Relaxed surfaces of Mg2BrI6As (P-1)

Miller indices refer to the conventional cell with roughly a = 8.2 Å, b = 8.2 Å, c = 15.9 Å, alpha = 97.4°, beta = 75.1°, gamma = 120.0°. A slab's termination, or an adsorbate's site, needn't be the most stable one. Unless it was free, the lattice is the bulk crystal's, which may come from another functional.

A (001) slab (2 As, 2 Br, 12 I and 4 Mg atoms), relaxed in r2SCAN with the first 8 atoms held:
20
Lattice="8.1553 0 0 -4.0802 7.0669 0 0 0 24.968" pbc="T T F"
As 0.986 0.63 9.429
I 3.283 0.585 10.644
I 3.878 5.73 10.646
I -0.123 2.636 10.652
I 5.11 0.587 14.38
I -1.027 4.143 14.428
I 3.044 4.1 14.38
Br 1.024 0.595 14.669
I 6.181 0.967 7.162
I 2.76 3.027 7.162
I -1.902 4.959 7.162
As 5.064 2.984 8.358
Mg -0.984 1.719 16.094
Mg 3.028 1.742 16.084
Mg 1.046 5.318 16.109
Mg 5.06 5.355 16.093
Br 3.051 6.472 17.511
I 5.093 2.941 17.765
I 1.022 2.951 17.813
I -1.016 6.48 17.814

A (001) slab (2 As, 2 Br, 12 I and 4 Mg atoms), relaxed in r2SCAN:
20
Lattice="8.1553 0 0 -4.0802 7.0669 0 0 0 27.6498" pbc="T T F"
As 0.914 0.58 7.217
I 3.455 5.845 8.223
I 3.149 0.126 8.404
I 0.097 2.707 8.41
I 5.106 0.587 12.11
I 3.046 4.104 12.111
I -1.026 4.141 12.161
Br 1.023 0.594 12.401
Mg -0.979 1.714 13.825
Mg 3.026 1.744 13.81
Mg 1.049 5.323 13.84
Mg 5.054 5.353 13.825
Br 3.052 6.473 15.249
I 5.101 2.926 15.488
I 1.029 2.963 15.538
I -1.031 6.48 15.54
I 3.978 4.36 19.24
I 0.926 6.941 19.246
I 0.62 1.222 19.426
As 3.161 6.487 20.432
